Relaxed structures from a DFT study of interstitial N at the 30° Shockley partial in Si (Fd-3m)

They can include metastable forms and reference structures, such as a clean host or a free molecule. Learned potentials proposed many of the starting structures, and made any amorphous part.

The defect in the perfect supercell (NSi576, net moment 1 μB), relaxed in r2SCAN:
577
Lattice="20.0042 -18.8602 0 20.0042 18.8602 0 0 0 15.3993" pbc="T T T"
Si 20.002 -16.506 -0.001
Si 22.224 -15.719 -0.001
Si 15.559 -13.36 0
Si 22.224 -13.361 0.001
Si 17.781 -12.575 0
Si 24.447 -12.575 0.002
Si 11.116 -10.216 -0.001
Si 17.781 -10.217 0.001
Si 24.446 -10.217 0.004
Si 13.338 -9.43 -0.001
Si 20.003 -9.432 0.002
Si 26.667 -9.428 0.006
Si 20.001 -7.074 0.003
Si 26.621 -7.069 0.038
Si 15.56 -6.287 0
Si 22.222 -6.287 0.006
Si 15.558 -3.929 0
Si 22.222 -3.93 0.006
Si 28.862 -3.912 0.035
Si 35.554 -3.929 -0.001
Si 11.115 -3.142 -0.001
Si 17.78 -3.144 0.001
Si 24.442 -3.142 0.011
Si 11.114 -0.784 -0.001
Si 17.782 -0.787 -0.001
Si 24.446 -0.785 0.006
Si 31.092 -0.714 0.049
Si 6.668 0.001 -0.002
Si 20.004 -0.001 0.001
Si 26.668 0.004 0.011
Si 33.339 -0.002 0.003
Si 6.667 2.358 -0.001
Si 26.671 2.361 0.005
Si 33.341 2.356 0.002
Si 8.89 3.145 -0.001
Si 22.227 3.143 -0.001
Si 28.892 3.149 0.007
Si 35.563 3.143 0
Si 8.889 5.502 0.001
Si 28.895 5.505 0.001
Si 11.111 6.288 -0.001
Si 31.119 6.286 0.001
Si 11.105 8.646 0.006
Si 28.821 -6.272 0.066
Si 31.052 -3.047 0.101
Si 13.318 11.803 0.138
Si 18.891 -15.719 1.925
Si 18.891 -13.361 1.926
Si 25.559 -13.359 1.926
Si 14.448 -12.573 1.926
Si 21.113 -12.575 1.926
Si 14.448 -10.216 1.925
Si 21.112 -10.218 1.928
Si 27.777 -10.215 1.931
Si 10.006 -9.43 1.923
Si 16.67 -9.431 1.926
Si 23.334 -9.431 1.93
Si 29.999 -9.427 1.933
Si 10.009 -7.072 1.92
Si 16.669 -7.073 1.926
Si 23.313 -7.074 1.942
Si 12.229 -6.286 1.923
Si 18.891 -6.288 1.928
Si 5.559 -3.928 1.92
Si 12.226 -3.928 1.923
Si 18.891 -3.932 1.926
Si 25.542 -3.925 1.945
Si 7.781 -3.142 1.922
Si 14.448 -3.143 1.924
Si 21.112 -3.145 1.93
Si 34.445 -3.141 1.928
Si 1.11 -0.787 1.922
Si 7.78 -0.784 1.923
Si 14.448 -0.785 1.923
Si 21.115 -0.788 1.926
Si 27.772 -0.774 1.944
Si 34.448 -0.784 1.93
Si 3.333 0 1.923
Si 10.003 0.002 1.923
Si 16.671 -0.001 1.922
Si 23.336 0 1.93
Si 36.672 -0.002 1.924
Si 3.333 2.357 1.924
Si 10.002 2.359 1.924
Si 16.671 2.357 1.917
Si 23.339 2.357 1.925
Si 29.995 2.389 1.947
Si 36.673 2.356 1.926
Si 5.556 3.143 1.925
Si 12.225 3.145 1.922
Si 18.894 3.142 1.919
Si 25.56 3.145 1.929
Si 32.228 3.145 1.929
Si 12.225 5.503 1.922
Si 18.896 5.5 1.913
Si 25.564 5.502 1.923
Si 32.23 5.502 1.927
Si 7.777 6.288 1.926
Si 14.447 6.292 1.912
Si 21.118 6.286 1.917
Si 27.785 6.29 1.926
Si 21.119 8.644 1.911
Si 27.788 8.646 1.921
Si 14.444 8.652 1.902
Si 16.67 9.433 1.903
Si 23.342 9.431 1.917
Si 16.666 11.791 1.882
Si 23.345 11.788 1.912
Si 18.893 12.572 1.903
Si 25.567 12.575 1.918
Si 18.891 14.93 1.916
Si 21.115 15.716 1.918
Si 29.98 -7.069 1.959
Si 25.525 -6.283 1.957
Si 32.195 -6.264 2.016
Si 32.213 -3.904 1.968
Si 27.759 -3.131 1.957
Si 29.984 0.043 1.968
Si 20.003 -16.504 3.849
Si 22.226 -15.717 3.85
Si 11.116 -10.215 3.849
Si 13.338 -9.43 3.85
Si 13.337 -7.073 3.849
Si 8.901 -6.285 3.844
Si 8.893 -3.928 3.846
Si 15.557 -3.93 3.85
Si 35.562 -3.929 3.846
Si 4.448 -3.142 3.844
Si 11.115 -3.142 3.848
Si 4.446 -0.785 3.847
Si 11.114 -0.785 3.848
Si 17.782 -0.79 3.846
Si 37.785 -0.787 3.848
Si 0 -0.001 3.847
Si 6.669 0.001 3.848
Si 13.337 0 3.848
Si 20.004 -0.003 3.849
Si 6.668 2.359 3.849
Si 13.337 2.358 3.846
Si 20.007 2.353 3.843
Si 8.891 3.145 3.849
Si 15.56 3.142 3.841
Si 22.228 3.142 3.848
Si 15.562 5.5 3.834
Si 22.232 5.499 3.841
Si 11.114 6.288 3.848
Si 17.785 6.285 3.836
Si 24.453 6.287 3.846
Si 17.785 8.643 3.827
Si 24.457 8.644 3.84
Si 13.336 9.429 3.835
Si 20.009 9.429 3.834
Si 26.678 9.432 3.845
Si 20.012 11.787 3.825
Si 26.686 11.789 3.838
Si 15.567 12.574 3.819
Si 22.235 12.574 3.834
Si 22.23 14.931 3.841
Si 17.782 15.716 3.843
Si 15.558 -13.36 3.851
Si 22.225 -13.36 3.851
Si 17.78 -12.575 3.851
Si 24.448 -12.574 3.852
Si 17.78 -10.218 3.851
Si 24.446 -10.216 3.855
Si 20.001 -9.431 3.853
Si 26.667 -9.429 3.857
Si 19.993 -7.074 3.858
Si 26.658 -7.071 3.869
Si 15.558 -6.287 3.851
Si 22.211 -6.287 3.865
Si 28.878 -6.282 3.882
Si 22.217 -3.929 3.86
Si 28.886 -3.924 3.872
Si 17.78 -3.146 3.85
Si 24.437 -3.139 3.868
Si 31.107 -3.128 3.89
Si 24.443 -0.782 3.86
Si 31.11 -0.771 3.873
Si 26.664 0.007 3.867
Si 33.338 0.002 3.857
Si 26.669 2.364 3.858
Si 33.339 2.359 3.855
Si 35.562 3.143 3.851
Si 28.887 3.162 3.869
Si 8.891 5.502 3.85
Si 28.892 5.514 3.858
Si 31.119 6.288 3.852
Si 11.113 8.646 3.851
Si 13.345 11.787 3.882
Si 16.689 11.785 5.734
Si 23.367 11.787 5.748
Si 18.892 -15.718 5.775
Si 18.892 -13.361 5.775
Si 25.561 -13.359 5.776
Si 14.447 -12.574 5.776
Si 21.114 -12.575 5.776
Si 14.447 -10.217 5.776
Si 21.113 -10.217 5.778
Si 27.783 -10.215 5.779
Si 10.005 -9.429 5.774
Si 16.669 -9.431 5.777
Si 23.335 -9.43 5.78
Si 10.005 -7.072 5.772
Si 16.665 -7.074 5.778
Si 23.331 -7.073 5.785
Si 30.005 -7.072 5.797
Si 12.227 -6.286 5.774
Si 18.885 -6.287 5.781
Si 25.552 -6.285 5.793
Si 32.228 -6.281 5.778
Si 5.561 -3.927 5.769
Si 12.225 -3.929 5.774
Si 18.888 -3.93 5.779
Si 25.555 -3.928 5.789
Si 32.228 -3.923 5.805
Si 7.783 -3.141 5.771
Si 14.447 -3.143 5.775
Si 21.109 -3.143 5.783
Si 27.778 -3.141 5.796
Si 34.453 -3.145 5.776
Si 1.113 -0.786 5.771
Si 7.781 -0.784 5.772
Si 14.447 -0.786 5.773
Si 21.112 -0.786 5.778
Si 27.78 -0.783 5.789
Si 34.451 -0.787 5.779
Si 3.335 0.001 5.772
Si 10.004 0.001 5.773
Si 16.672 -0.006 5.769
Si 23.333 0.002 5.783
Si 30.002 0.006 5.797
Si 36.675 -0.002 5.774
Si 16.675 2.348 5.762
Si 3.334 2.358 5.774
Si 10.003 2.359 5.773
Si 23.336 2.359 5.777
Si 30.003 2.363 5.787
Si 36.674 2.356 5.776
Si 5.557 3.144 5.774
Si 12.226 3.143 5.771
Si 18.896 3.137 5.766
Si 25.558 3.148 5.781
Si 32.228 3.144 5.78
Si 12.227 5.5 5.77
Si 18.902 5.492 5.756
Si 25.561 5.504 5.775
Si 32.229 5.501 5.777
Si 7.779 6.288 5.776
Si 14.453 6.279 5.76
Si 21.122 6.283 5.764
Si 27.782 6.295 5.781
Si 14.457 8.635 5.75
Si 21.128 8.64 5.755
Si 27.785 8.65 5.774
Si 10.002 9.431 5.778
Si 16.679 9.426 5.753
Si 23.349 9.43 5.763
Si 18.912 12.573 5.751
Si 25.581 12.576 5.76
Si 18.898 14.93 5.765
Si 21.12 15.717 5.767
Si 20.07 11.783 7.647
Si 20.004 -16.504 7.699
Si 22.227 -15.717 7.699
Si 15.558 -13.362 7.701
Si 22.226 -13.36 7.7
Si 17.78 -12.575 7.701
Si 24.449 -12.574 7.701
Si 11.114 -10.216 7.7
Si 17.78 -10.218 7.701
Si 24.448 -10.216 7.703
Si 13.336 -9.43 7.7
Si 20.002 -9.431 7.703
Si 26.67 -9.43 7.704
Si 13.335 -7.073 7.7
Si 19.999 -7.074 7.704
Si 26.671 -7.072 7.714
Si 8.895 -6.285 7.697
Si 15.556 -6.287 7.702
Si 22.22 -6.287 7.708
Si 28.896 -6.287 7.726
Si 8.892 -3.928 7.697
Si 15.556 -3.929 7.701
Si 22.222 -3.93 7.706
Si 28.895 -3.93 7.72
Si 35.571 -3.934 7.694
Si 4.45 -3.14 7.695
Si 11.114 -3.143 7.699
Si 17.778 -3.143 7.703
Si 24.444 -3.142 7.711
Si 31.119 -3.146 7.737
Si 4.448 -0.783 7.697
Si 11.114 -0.785 7.698
Si 17.78 -0.786 7.699
Si 24.446 -0.785 7.707
Si 31.116 -0.787 7.719
Si 37.787 -0.788 7.698
Si 0.001 -0.001 7.697
Si 6.67 0.002 7.698
Si 13.336 0 7.698
Si 20.002 0 7.702
Si 26.669 0.002 7.712
Si 33.34 -0.003 7.706
Si 6.669 2.359 7.699
Si 13.337 2.357 7.696
Si 20.004 2.356 7.696
Si 26.671 2.36 7.706
Si 33.34 2.355 7.704
Si 8.892 3.145 7.699
Si 15.566 3.126 7.686
Si 22.226 3.144 7.7
Si 28.893 3.147 7.71
Si 35.562 3.141 7.701
Si 8.893 5.502 7.7
Si 15.575 5.477 7.673
Si 22.229 5.501 7.694
Si 28.895 5.504 7.704
Si 11.117 6.286 7.697
Si 17.794 6.272 7.679
Si 24.451 6.289 7.698
Si 31.118 6.287 7.702
Si 11.119 8.643 7.698
Si 17.805 8.627 7.666
Si 24.454 8.646 7.693
Si 13.348 9.416 7.674
Si 20.024 9.425 7.678
Si 26.675 9.435 7.698
Si 13.369 11.774 7.655
Si 26.677 11.791 7.695
Si 15.593 12.569 7.659
Si 22.273 12.575 7.67
Si 22.234 14.933 7.691
Si 17.788 15.715 7.692
Si 32.241 -6.302 9.543
Si 16.82 11.764 9.503
Si 18.891 -15.72 9.624
Si 18.892 -13.362 9.625
Si 25.561 -13.359 9.625
Si 14.447 -12.575 9.626
Si 21.114 -12.575 9.626
Si 14.447 -10.218 9.625
Si 21.114 -10.218 9.627
Si 27.782 -10.217 9.627
Si 10.004 -9.429 9.624
Si 16.669 -9.431 9.626
Si 23.336 -9.431 9.629
Si 10.004 -7.072 9.623
Si 16.668 -7.074 9.626
Si 23.334 -7.074 9.632
Si 30.017 -7.081 9.648
Si 12.225 -6.286 9.625
Si 18.889 -6.288 9.628
Si 25.555 -6.287 9.636
Si 5.559 -3.927 9.621
Si 12.224 -3.928 9.624
Si 18.89 -3.93 9.627
Si 25.556 -3.929 9.636
Si 34.458 -3.154 9.623
Si 7.781 -3.142 9.622
Si 14.446 -3.142 9.625
Si 21.112 -3.144 9.63
Si 27.779 -3.143 9.641
Si 1.115 -0.784 9.621
Si 7.781 -0.784 9.623
Si 14.447 -0.785 9.624
Si 21.113 -0.786 9.627
Si 27.781 -0.785 9.636
Si 34.451 -0.795 9.629
Si 3.337 0.002 9.622
Si 10.003 0.001 9.623
Si 16.67 0 9.625
Si 23.335 0.001 9.63
Si 30.004 0.001 9.641
Si 36.673 -0.005 9.624
Si 3.335 2.359 9.624
Si 10.003 2.359 9.623
Si 16.671 2.357 9.621
Si 23.337 2.358 9.625
Si 30.005 2.358 9.634
Si 36.673 2.353 9.625
Si 5.557 3.144 9.624
Si 12.226 3.145 9.623
Si 18.894 3.141 9.62
Si 25.559 3.146 9.629
Si 32.228 3.14 9.629
Si 12.229 5.503 9.621
Si 18.897 5.498 9.614
Si 25.562 5.503 9.624
Si 32.229 5.499 9.627
Si 7.78 6.287 9.625
Si 14.467 6.251 9.594
Si 21.119 6.286 9.618
Si 27.783 6.291 9.626
Si 14.49 8.596 9.565
Si 21.124 8.643 9.612
Si 27.785 8.647 9.623
Si 10.002 9.426 9.622
Si 16.707 9.413 9.586
Si 23.345 9.431 9.617
Si 23.348 11.789 9.615
Si 18.996 12.575 9.563
Si 25.568 12.576 9.62
Si 18.902 14.93 9.616
Si 21.121 15.72 9.618
Si 32.239 -3.945 9.658
Si 13.585 11.67 11.252
Si 15.734 12.534 11.388
Si 20.002 -16.507 11.549
Si 22.225 -15.719 11.549
Si 11.115 -10.216 11.549
Si 13.337 -9.43 11.549
Si 13.336 -7.073 11.549
Si 8.895 -6.285 11.548
Si 35.554 -3.974 11.536
Si 8.892 -3.928 11.548
Si 15.558 -3.929 11.55
Si 4.447 -3.142 11.546
Si 11.114 -3.142 11.549
Si 4.446 -0.785 11.548
Si 11.114 -0.784 11.549
Si 17.781 -0.787 11.549
Si 37.784 -0.796 11.547
Si 6.669 0.001 11.548
Si 13.336 0.002 11.549
Si 6.668 2.358 11.549
Si 13.337 2.36 11.548
Si 20.005 2.357 11.547
Si 8.891 3.144 11.549
Si 15.56 3.145 11.547
Si 22.227 3.144 11.549
Si 8.891 5.501 11.55
Si 15.562 5.503 11.543
Si 22.229 5.501 11.544
Si 11.113 6.292 11.549
Si 17.786 6.284 11.538
Si 24.451 6.288 11.547
Si 17.792 8.64 11.531
Si 24.453 8.646 11.544
Si 11.113 8.651 11.545
Si 13.364 9.348 11.472
Si 20.013 9.43 11.536
Si 26.675 9.433 11.547
Si 20.018 11.787 11.535
Si 26.678 11.79 11.546
Si 22.237 12.574 11.542
Si 22.229 14.931 11.544
Si 17.767 15.705 11.543
Si 20.002 18.855 11.547
Si 15.558 -13.363 11.55
Si 22.226 -13.361 11.55
Si 17.78 -12.576 11.55
Si 24.448 -12.574 11.55
Si 17.78 -10.218 11.55
Si 24.449 -10.216 11.553
Si 20.003 -9.432 11.552
Si 26.672 -9.43 11.553
Si 20.001 -7.074 11.552
Si 26.671 -7.072 11.558
Si 15.558 -6.287 11.55
Si 22.222 -6.287 11.555
Si 28.893 -6.282 11.572
Si 22.223 -3.93 11.555
Si 28.885 -3.927 11.57
Si 31.108 -3.155 11.587
Si 17.78 -3.144 11.551
Si 24.445 -3.143 11.559
Si 24.447 -0.785 11.556
Si 31.116 -0.793 11.564
Si 20.003 -0.001 11.551
Si 26.669 0.002 11.559
Si 33.34 -0.01 11.555
Si 26.671 2.36 11.554
Si 33.339 2.35 11.553
Si 28.892 3.148 11.555
Si 35.561 3.139 11.55
Si 28.894 5.505 11.551
Si 31.118 6.287 11.551
N 33.128 -6.41 12.641
Si 16.662 11.783 13.424
Si 18.89 -15.721 13.474
Si 18.891 -13.363 13.475
Si 25.558 -13.361 13.475
Si 14.448 -12.575 13.475
Si 21.113 -12.576 13.475
Si 14.448 -10.217 13.474
Si 21.114 -10.218 13.476
Si 27.782 -10.218 13.477
Si 10.004 -9.429 13.473
Si 16.67 -9.431 13.475
Si 23.336 -9.431 13.478
Si 30.003 -9.429 13.482
Si 10.005 -7.072 13.472
Si 16.669 -7.074 13.475
Si 23.333 -7.073 13.48
Si 12.227 -6.286 13.474
Si 18.89 -6.288 13.477
Si 25.555 -6.286 13.485
Si 5.559 -3.927 13.471
Si 12.225 -3.928 13.473
Si 18.891 -3.931 13.476
Si 25.552 -3.928 13.486
Si 34.429 -3.18 13.474
Si 7.781 -3.141 13.472
Si 14.447 -3.143 13.474
Si 21.113 -3.144 13.479
Si 27.773 -3.138 13.493
Si 1.109 -0.789 13.472
Si 7.78 -0.784 13.473
Si 14.447 -0.785 13.473
Si 21.114 -0.787 13.476
Si 27.779 -0.781 13.486
Si 34.448 -0.812 13.475
Si 3.332 -0.001 13.472
Si 10.003 0.002 13.473
Si 16.67 0 13.473
Si 23.336 0.001 13.479
Si 30 0.006 13.487
Si 36.668 -0.009 13.472
Si 3.332 2.356 13.474
Si 10.003 2.36 13.474
Si 16.671 2.357 13.47
Si 23.338 2.358 13.475
Si 30.003 2.363 13.48
Si 36.671 2.35 13.474
Si 5.555 3.142 13.474
Si 12.225 3.148 13.472
Si 18.894 3.143 13.47
Si 25.56 3.145 13.478
Si 32.228 3.141 13.477
Si 12.225 5.506 13.472
Si 18.896 5.5 13.465
Si 25.562 5.503 13.473
Si 32.23 5.499 13.475
Si 7.776 6.285 13.475
Si 14.446 6.299 13.467
Si 21.118 6.287 13.468
Si 27.784 6.29 13.475
Si 21.12 8.644 13.464
Si 27.786 8.647 13.472
Si 14.447 8.661 13.451
Si 16.675 9.43 13.452
Si 23.343 9.431 13.468
Si 23.347 11.789 13.466
Si 18.887 12.568 13.458
Si 25.568 12.576 13.47
Si 18.888 14.926 13.465
Si 21.112 15.714 13.468
Si 29.895 -7.077 13.552
Si 32.153 -3.797 13.601
Si 32.01 -6.125 13.815
Si 13.338 -7.073 15.398
Si 8.896 -6.285 15.397
Si 8.893 -3.928 15.397
Si 4.445 -3.143 15.395
Si 4.445 -0.785 15.397
Si 37.782 -0.79 15.397
Si 13.336 0.002 15.398
Si 13.336 2.36 15.396
Si 20.005 2.356 15.395
Si 15.559 3.145 15.393
Si 15.559 5.504 15.388
Si 22.229 5.501 15.393
Si 17.783 6.287 15.388
Si 24.452 6.288 15.397
Si 17.782 8.644 15.381
Si 24.454 8.645 15.393
Si 13.318 9.449 15.382
Si 20.006 9.43 15.386
Si 26.676 9.432 15.396
Si 20.008 11.788 15.38
Si 26.678 11.79 15.394
Si 15.539 12.579 15.358
Si 22.231 12.574 15.388
Si 22.227 14.931 15.392
Si 17.776 15.713 15.392
Si 20.001 18.857 15.397
